Relaxed structures: R-3m Sr3P2O8(0001) on Pnma SnSe(100)

3 cells of Sr3P2O8(0001) on 4 of SnSe(100), with [1-100] along [001]; the film is strained by +2.2% and −0.8% in the plane and −0.1% along its normal. The learned potential PET-MAD placed the film on the substrate, for up to three pairs of terminations. DFT then relaxed up to 6 Å on each side of the interface, with the rest of the substrate held and the rest of the film rigid, and the same atoms of each slab alone.

The interface (72 O, 18 P, 32 Se, 32 Sn and 27 Sr atoms), relaxed in r2SCAN+rVV10:
181
Lattice="0 9.2161 0 -8.2244 -4.6081 0 0 0 56" pbc="T T F"
Sn -5.156 -0.482 7.533
Sn -1.044 -0.482 7.533
Sn -5.156 4.126 7.533
Sn -1.044 4.126 7.533
Se -7.212 -2.338 7.838
Se -7.212 2.27 7.838
Se -3.1 2.27 7.838
Se -3.1 6.878 7.838
Se -5.158 -0.033 10.235
Se -1.046 -0.033 10.235
Se -5.158 4.575 10.235
Se -1.046 4.575 10.235
Sn -7.215 -2.798 10.537
Sn -7.215 1.81 10.537
Sn -3.103 1.81 10.537
Sn -3.103 6.418 10.537
Sn -5.14 -1.739 13.297
Sn -5.14 2.869 13.297
Sn -1.028 2.869 13.297
Sn -1.028 7.477 13.297
Se -7.196 0.089 13.632
Se -3.084 0.089 13.632
Se -7.196 4.697 13.632
Se -3.084 4.697 13.632
Se -5.14 -2.216 16.022
Se -5.14 2.393 16.022
Se -1.028 2.393 16.022
Se -1.028 7.001 16.022
Sn -7.196 0.565 16.357
Sn -3.084 0.565 16.357
Sn -7.196 5.173 16.357
Sn -3.084 5.173 16.357
Sn -5.14 -0.565 19.04
Sn -1.028 -0.565 19.04
Sn -5.14 4.043 19.04
Sn -1.028 4.043 19.04
Se -7.196 -2.393 19.375
Se -7.196 2.215 19.375
Se -3.084 2.216 19.375
Se -3.084 6.824 19.375
Se -5.14 -0.089 21.765
Se -1.028 -0.089 21.765
Se -5.14 4.52 21.765
Se -1.028 4.519 21.765
Sn -7.196 -2.869 22.1
Sn -7.196 1.739 22.1
Sn -3.084 1.739 22.1
Sn -3.084 6.347 22.1
Sn -1.012 7.513 24.726
Sn -5.167 -1.74 24.797
Sn -5.122 2.827 24.877
Sn -1.028 2.793 24.91
Se -7.212 0.068 25.135
Se -3.09 0.062 25.147
Se -7.173 4.677 25.141
Se -3.07 4.67 25.129
Se -5.153 -2.258 27.538
Se -1.018 6.957 27.488
Se -5.12 2.343 27.594
Se -1.034 2.327 27.608
Sn -3.079 5.174 27.805
Sn -3.086 0.428 27.898
Sn -7.211 0.527 27.857
Sn -7.188 5.076 27.897
Sr -6.139 -1.429 30.581
Sr -3.468 3.177 30.578
Sr -0.73 7.789 30.583
O -7.669 -3.647 30.878
O -7.448 0.98 30.883
O -1.958 0.956 30.917
O -3.436 -1.496 30.967
O -4.937 0.93 30.962
O -6.163 3.125 31.005
O -0.696 3.132 31.017
O -4.698 5.551 30.966
O -2.186 5.551 30.958
P -6.193 1.668 31.487
P -0.696 1.669 31.472
P -3.44 6.274 31.503
O -6.199 -1.515 32.895
Sr -3.421 0.151 32.911
O -3.448 3.076 32.889
Sr -6.22 4.785 32.908
Sr -0.668 4.791 32.905
O -0.707 7.709 32.899
O -6.252 1.592 33.023
O -0.669 1.556 33.008
O -3.437 6.268 33.039
P -6.188 -1.438 34.428
P -3.445 3.166 34.419
P -0.704 7.779 34.433
O -7.448 -0.683 34.915
O -4.91 -0.709 34.903
O -1.96 -0.676 34.918
O -7.648 3.894 34.914
O -4.704 3.928 34.897
O -2.164 3.892 34.894
O -6.205 -2.88 34.98
O -3.466 1.726 34.977
O -0.726 6.337 34.981
Sr -6.18 1.653 35.459
Sr -0.697 1.653 35.459
Sr -3.439 6.261 35.459
Sr -3.448 0.13 37.01
Sr -6.189 4.738 37.01
Sr -0.707 4.738 37.01
O -6.113 0.044 37.533
O -0.63 0.045 37.533
O -3.372 4.653 37.533
O -4.947 -2.193 37.56
O -7.482 -2.079 37.562
O -7.689 2.415 37.56
O -2.206 2.415 37.56
O -4.74 2.529 37.562
O -1.999 7.138 37.562
P -6.182 -1.403 38.072
P -3.44 3.205 38.072
P -0.699 7.813 38.072
O -3.442 0.09 39.44
O -6.184 4.698 39.44
O -0.701 4.698 39.44
Sr -6.187 1.66 39.521
Sr -0.704 1.66 39.521
Sr -3.446 6.268 39.521
O -6.18 -1.379 39.601
O -3.439 3.229 39.601
O -0.697 7.837 39.601
P -3.446 0.115 40.969
P -6.187 4.723 40.969
P -0.704 4.723 40.969
O -7.423 -3.705 41.478
O -3.513 -1.333 41.51
O -7.633 0.795 41.483
O -2.15 0.795 41.483
O -4.681 0.903 41.478
O -6.255 3.275 41.51
O -0.772 3.275 41.51
O -4.891 5.403 41.483
O -1.94 5.511 41.478
Sr -6.18 -1.419 42.031
Sr -3.439 3.189 42.031
Sr -0.697 7.798 42.031
Sr -6.189 1.666 43.583
Sr -0.707 1.666 43.583
Sr -3.448 6.274 43.583
O -6.173 -3.013 44.103
O -7.668 -0.604 44.096
O -4.719 -0.58 44.111
O -2.185 -0.604 44.096
O -3.432 1.595 44.103
O -7.461 4.028 44.111
O -4.927 4.004 44.096
O -1.978 4.028 44.111
O -0.691 6.203 44.103
P -3.443 0.138 44.608
P -6.184 4.746 44.608
P -0.701 4.746 44.608
O -6.171 1.562 46
O -0.689 1.562 46
O -3.43 6.17 46
Sr -6.204 -1.349 46.138
O -3.429 0.133 46.141
Sr -3.462 3.259 46.138
O -6.171 4.741 46.141
O -0.688 4.741 46.141
Sr -0.721 7.867 46.138
P -6.191 1.657 47.539
P -0.708 1.657 47.539
P -3.449 6.265 47.539
O -7.663 -2.232 48.049
O -4.69 -2.169 48.022
O -7.432 2.439 48.022
O -4.922 2.376 48.049
O -1.949 2.439 48.022
O -2.18 6.984 48.049
O -6.237 0.24 48.144
O -0.755 0.24 48.144
O -3.496 4.848 48.144
Sr -3.44 0.148 48.436
Sr -6.181 4.756 48.436
Sr -0.698 4.756 48.436

The strained slab of R-3m Sr3P2O8(0001) alone (72 O, 18 P and 27 Sr atoms), relaxed in r2SCAN+rVV10:
117
Lattice="0 9.2161 0 -8.2244 -4.6081 0 0 0 32" pbc="T T F"
Sr -6.186 -1.44 7.084
Sr -3.445 3.168 7.084
Sr -0.703 7.776 7.084
O -3.406 -1.528 7.369
O -6.147 3.08 7.369
O -0.665 3.08 7.369
O -7.678 -3.719 7.493
O -7.449 0.937 7.463
O -4.937 0.889 7.493
O -1.966 0.937 7.463
O -4.708 5.545 7.463
O -2.196 5.497 7.493
P -6.184 1.663 7.976
P -0.701 1.663 7.976
P -3.443 6.271 7.976
O -6.207 -1.415 9.376
Sr -3.425 0.059 9.388
O -3.465 3.193 9.376
Sr -6.166 4.667 9.388
Sr -0.683 4.667 9.388
O -0.724 7.801 9.376
O -6.207 1.758 9.514
O -0.724 1.758 9.514
O -3.465 6.366 9.514
P -6.19 -1.424 10.911
P -3.448 3.184 10.911
P -0.707 7.792 10.911
O -6.205 -2.882 11.412
O -7.446 -0.68 11.423
O -4.912 -0.708 11.406
O -1.963 -0.68 11.423
O -3.464 1.726 11.412
O -7.653 3.9 11.406
O -4.705 3.928 11.423
O -2.17 3.9 11.406
O -0.723 6.334 11.412
Sr -6.182 1.655 11.938
Sr -0.699 1.655 11.938
Sr -3.441 6.263 11.938
Sr -3.45 0.131 13.49
Sr -6.191 4.74 13.49
Sr -0.708 4.74 13.49
O -4.949 -2.191 14.04
O -7.484 -2.077 14.042
O -6.115 0.046 14.012
O -0.632 0.046 14.012
O -7.691 2.417 14.04
O -2.208 2.417 14.04
O -4.742 2.531 14.042
O -3.373 4.654 14.012
O -2.001 7.139 14.042
P -6.184 -1.402 14.552
P -3.442 3.206 14.552
P -0.701 7.814 14.552
O -3.444 0.092 15.92
O -6.185 4.7 15.92
O -0.703 4.7 15.92
Sr -6.189 1.662 16.001
Sr -0.706 1.662 16.001
Sr -3.447 6.27 16.001
O -6.182 -1.377 16.081
O -3.44 3.231 16.081
O -0.699 7.839 16.081
P -3.447 0.116 17.449
P -6.189 4.724 17.449
P -0.706 4.725 17.449
O -7.425 -3.703 17.958
O -3.515 -1.332 17.989
O -7.634 0.797 17.963
O -2.151 0.796 17.963
O -4.683 0.905 17.958
O -6.256 3.277 17.989
O -0.774 3.277 17.989
O -4.893 5.405 17.963
O -1.942 5.513 17.958
Sr -6.182 -1.417 18.511
Sr -3.441 3.191 18.511
Sr -0.699 7.799 18.511
Sr -6.191 1.667 20.063
Sr -0.708 1.668 20.063
Sr -3.45 6.276 20.063
O -6.175 -3.011 20.583
O -7.67 -0.602 20.576
O -4.721 -0.579 20.591
O -2.187 -0.602 20.576
O -3.434 1.597 20.583
O -7.463 4.029 20.591
O -4.929 4.006 20.576
O -1.98 4.03 20.591
O -0.692 6.205 20.583
P -3.445 0.14 21.088
P -6.186 4.748 21.088
P -0.703 4.748 21.088
O -6.173 1.564 22.48
O -0.69 1.564 22.48
O -3.432 6.172 22.48
Sr -6.205 -1.347 22.618
O -3.431 0.134 22.621
Sr -3.464 3.261 22.618
O -6.173 4.742 22.621
O -0.69 4.742 22.621
Sr -0.722 7.869 22.618
P -6.193 1.658 24.019
P -0.71 1.658 24.019
P -3.451 6.266 24.019
O -7.665 -2.23 24.529
O -4.692 -2.167 24.502
O -7.434 2.441 24.502
O -4.924 2.378 24.529
O -1.951 2.441 24.502
O -2.182 6.986 24.529
O -6.239 0.242 24.624
O -0.756 0.242 24.624
O -3.498 4.85 24.624
Sr -3.441 0.149 24.916
Sr -6.183 4.757 24.916
Sr -0.7 4.757 24.916
